Relaxed point defects in HgCdTe2 (P-4m2)

Each is one defect in a periodic cell, named by the atoms that it adds and removes. Nearby atoms may have rearranged, and its site needn't be the most stable one. Unless it was free, the lattice is the bulk crystal's, which may come from another functional.

One interstitial Se atom (Cd12Hg12SeTe24, charge -2), loosely relaxed in r2SCAN+rVV10:
49
Lattice="-4.6147 -9.2294 -6.5109 4.6147 -9.2294 6.5109 -9.2294 4.6147 6.5109" pbc="T T T"
Hg -4.617 -9.293 -6.324
Se -3.963 -9.249 -3.777
Cd -2.609 -11.479 -3.659
Cd -2.625 -6.992 -3.639
Cd -6.775 -6.883 -3.393
Te -2.431 -13.554 -1.765
Te -2.377 -4.868 -1.803
Te -6.696 -9.241 -1.734
Te -6.946 -4.662 -1.607
Te -1.782 -9.191 -1.466
Hg -0.14 -13.228 -0.19
Hg -8.964 -9.189 -0.148
Hg -4.19 -9.245 -0.145
Hg -9.27 -4.665 0.007
Hg -4.568 -4.63 -0.036
Hg -4.591 -13.839 0.051
Hg 0.134 -9.238 0.43
Te -0.256 -15.629 1.136
Te -0.29 -2.891 1.172
Te -4.614 -11.483 1.649
Te -9.264 -6.967 1.634
Te -4.601 -6.943 1.604
Te -9.284 -2.347 1.646
Te -4.643 -2.337 1.62
Te 0.121 -11.502 1.979
Te 0.14 -6.952 1.965
Cd -2.215 -2.369 3.13
Cd -6.908 -6.854 3.229
Cd -2.355 -11.556 3.327
Cd -6.923 -11.522 3.29
Cd -2.347 -6.868 3.296
Cd -6.945 -2.372 3.256
Te -6.978 -13.845 4.898
Te -6.945 -9.154 4.857
Te -2.349 -9.205 4.917
Te -2.316 -4.572 4.936
Te -6.851 -0.092 4.889
Te 2.371 -9.2 4.987
Te -6.932 -4.626 4.965
Hg -9.304 -0.63 6.272
Hg -4.674 -9.269 6.543
Hg -0.016 -9.224 6.524
Hg -4.622 -4.586 6.565
Te -4.602 -6.933 8.182
Te -0.018 -6.926 8.19
Te -4.596 -2.239 8.156
Cd -2.32 -6.968 9.838
Cd -6.742 -6.969 10.003
Cd -6.726 -2.195 9.992

One interstitial Se atom (Cd12Hg12SeTe24), loosely relaxed in r2SCAN+rVV10:
49
Lattice="-4.6147 -9.2294 -6.5109 4.6147 -9.2294 6.5109 -9.2294 4.6147 6.5109" pbc="T T T"
Se -4.412 -9.75 -4.568
Cd -2.309 -6.901 -3.251
Cd -6.83 -6.86 -3.236
Te -6.871 -9.231 -1.668
Te -2.219 -9.174 -1.585
Te -6.941 -4.594 -1.57
Te -2.374 -4.592 -1.628
Te -2.19 -13.844 -1.495
Hg -4.584 -13.82 -0.012
Hg -9.114 -9.226 -0.012
Hg -4.564 -9.198 -0.041
Hg -0.003 -9.15 0.128
Hg -9.267 -4.568 0.062
Hg -4.641 -4.633 0.062
Te 0.047 -16.003 1.64
Te -4.559 -11.495 1.603
Te -9.221 -6.911 1.618
Te -0.025 -6.811 1.619
Te -0.005 -11.484 1.653
Te -4.591 -6.93 1.668
Te -9.224 -2.26 1.659
Te -4.589 -2.303 1.652
Te 0 -3.171 2.122
Cd 2.288 -11.559 3.245
Cd -6.885 -11.428 3.157
Cd -6.92 -6.836 3.247
Cd 2.272 -6.759 3.222
Cd -2.301 -11.547 3.289
Cd -2.289 -6.905 3.302
Cd -6.905 -2.303 3.254
Cd -11.389 -6.915 3.382
Cd -2.426 -2.438 3.42
Te -6.782 -13.778 4.709
Te 2.19 -9.163 4.718
Te -6.853 -9.169 4.832
Te -6.809 0.041 4.824
Te -2.233 -9.23 4.896
Te -6.96 -4.575 4.917
Te -2.399 -4.715 5.074
Hg -9.194 0.045 6.212
Hg -4.558 -9.234 6.469
Hg -9.07 -9.128 6.536
Hg 0.057 -9.207 6.58
Hg -4.735 -4.654 6.635
Te -4.623 -6.982 8.194
Te 0.096 -6.895 8.151
Te -4.635 -2.272 8.156
Cd -2.243 -6.909 9.68
Hg -4.623 -4.632 12.462

One interstitial Se atom (Cd12Hg12SeTe24, charge +2), relaxed in r2SCAN+rVV10:
49
Lattice="-4.6147 -9.2294 -6.5109 4.6147 -9.2294 6.5109 -9.2294 4.6147 6.5109" pbc="T T T"
Se -3.689 -9.232 -3.972
Cd -6.9 -6.886 -3.234
Te -6.874 -9.237 -1.688
Te -2.267 -9.223 -1.585
Te -6.975 -4.606 -1.603
Te -2.374 -13.954 -1.545
Te -2.376 -4.497 -1.529
Hg -9.116 -9.258 -0.015
Hg -4.64 -9.253 0.005
Hg -9.246 -4.61 0.09
Hg -4.743 -4.635 0.072
Te 0.017 -16.033 1.606
Te -0.07 -11.57 1.644
Te -4.634 -11.53 1.645
Te -9.208 -6.954 1.625
Te -4.607 -6.951 1.623
Te -0.062 -6.92 1.634
Te 0.018 -2.431 1.582
Te -9.205 -2.277 1.647
Te -4.593 -2.33 1.664
Cd -6.956 -11.553 3.222
Cd -6.908 -6.941 3.222
Cd -6.9 -2.28 3.248
Cd -2.378 -11.539 3.301
Cd -11.414 -7.146 3.299
Cd -2.363 -6.919 3.292
Cd -2.277 -2.344 3.256
Cd -11.412 -2.074 3.319
Te -6.817 -9.244 4.832
Te 2.125 -9.223 4.841
Te -6.858 -4.621 4.819
Te -6.813 0.025 4.847
Te -6.869 -13.828 4.878
Te -2.291 -9.226 4.88
Te -2.309 -4.621 4.887
Hg -9.149 -8.98 6.244
Hg -9.149 -0.268 6.253
Hg -4.556 -9.197 6.538
Hg -4.595 -4.622 6.519
Hg -0.1 -9.234 6.64
Hg -8.941 -4.635 6.613
Hg -0.1 -4.62 6.601
Te -4.634 -2.313 8.129
Te -4.627 -6.908 8.159
Te 0.011 -6.917 8.194
Cd -6.939 -6.914 9.726
Cd -6.931 -2.313 9.715
Cd -2.322 -6.895 9.755
Hg -4.703 -4.631 12.644

One interstitial Se atom (Cd12Hg12SeTe24, charge -1, atomic moments summing to 0.7 μB), relaxed in r2SCAN+rVV10:
49
Lattice="-4.6147 -9.2294 -6.5109 4.6147 -9.2294 6.5109 -9.2294 4.6147 6.5109" pbc="T T T"
Hg -4.603 -9.212 -6.431
Cd -7.054 -6.831 -3.221
Te -6.85 -9.259 -1.757
Te -2.361 -13.766 -1.712
Te -2.368 -4.705 -1.714
Te -2.263 -9.243 -1.553
Te -7.019 -4.58 -1.551
Hg -0.085 -13.663 -0.067
Hg -0.093 -4.799 -0.083
Hg -4.638 -4.636 -0.051
Hg -4.603 -13.848 -0.004
Hg -9.061 -9.281 -0.036
Hg -4.615 -9.209 -0.027
Hg -9.283 -4.622 0.192
Te -0.217 -2.559 1.528
Te -0.273 -15.898 1.566
Te -4.604 -11.524 1.619
Te -4.541 -6.915 1.629
Te -4.624 -2.326 1.599
Te 0.007 -11.479 1.694
Te -9.02 -7.099 1.677
Te 0.093 -6.98 1.662
Se -11.656 -4.618 1.716
Te -9.071 -2.141 1.699
Cd -11.593 -6.951 3.042
Cd -11.642 -2.297 3.057
Cd -2.228 -6.886 3.221
Cd -2.324 -11.562 3.274
Cd 2.293 -11.552 3.317
Cd -6.9 -11.48 3.259
Cd -6.784 -6.981 3.322
Cd -2.368 -2.43 3.25
Cd -6.826 -2.197 3.317
Te -6.882 -13.843 4.759
Te -2.253 -9.201 4.823
Te -6.887 -4.597 4.845
Te 2.371 -9.22 4.9
Te -2.346 -4.663 4.941
Te -6.882 -9.245 4.972
Te -6.874 0.037 4.985
Hg -4.496 -9.196 6.511
Hg 0.033 -9.244 6.487
Hg -9.169 -4.629 6.5
Hg -4.667 -4.647 6.565
Te -0.079 -6.941 8.12
Te -4.579 -2.324 8.146
Te -4.665 -6.932 8.179
Cd -2.357 -6.979 9.765
Cd -6.846 -2.286 9.803

One interstitial Se atom (Cd12Hg12SeTe24, charge +1, atomic moments summing to 0.6 μB), relaxed in r2SCAN+rVV10:
49
Lattice="-4.6147 -9.2294 -6.5109 4.6147 -9.2294 6.5109 -9.2294 4.6147 6.5109" pbc="T T T"
Se -4.109 -9.786 -4.483
Cd -6.899 -6.876 -3.226
Te -6.878 -9.234 -1.67
Te -2.268 -13.822 -1.567
Te -2.232 -9.144 -1.558
Te -6.907 -4.594 -1.596
Te -2.378 -4.605 -1.642
Hg -4.617 -13.807 0.001
Hg -9.132 -9.254 -0.006
Hg -4.595 -9.207 -0.029
Hg 0.045 -9.174 0.086
Hg -4.633 -4.651 0.063
Hg -9.207 -4.567 0.059
Te -0.023 -16.013 1.601
Te -4.554 -11.493 1.602
Te -9.196 -6.919 1.597
Te -0.022 -6.848 1.648
Te -9.237 -2.262 1.646
Te -4.604 -2.318 1.644
Te -0.004 -11.495 1.661
Te -4.6 -6.941 1.666
Te -0.074 -3.069 2.022
Cd -6.878 -11.417 3.15
Cd 2.291 -6.833 3.245
Cd -11.556 -2.283 3.225
Cd -6.919 -2.294 3.243
Cd -2.304 -11.533 3.289
Cd 2.291 -11.528 3.274
Cd -6.917 -6.855 3.255
Cd -2.313 -6.908 3.298
Cd -11.329 -6.872 3.379
Cd -2.488 -2.445 3.465
Te -6.729 -13.767 4.707
Te -6.877 -9.179 4.848
Te 2.246 -9.182 4.84
Te -6.806 0.043 4.82
Te -2.243 -9.226 4.894
Te -6.939 -4.574 4.898
Te -2.41 -4.727 5.07
Hg -9.181 -0.143 6.189
Hg -4.57 -9.228 6.464
Hg -9.147 -9.098 6.475
Hg 0.011 -9.209 6.602
Hg -4.741 -4.666 6.645
Te 0.057 -6.885 8.149
Te -4.643 -6.987 8.196
Te -4.629 -2.289 8.162
Cd -2.282 -6.903 9.687
Hg -4.517 -4.376 12.506
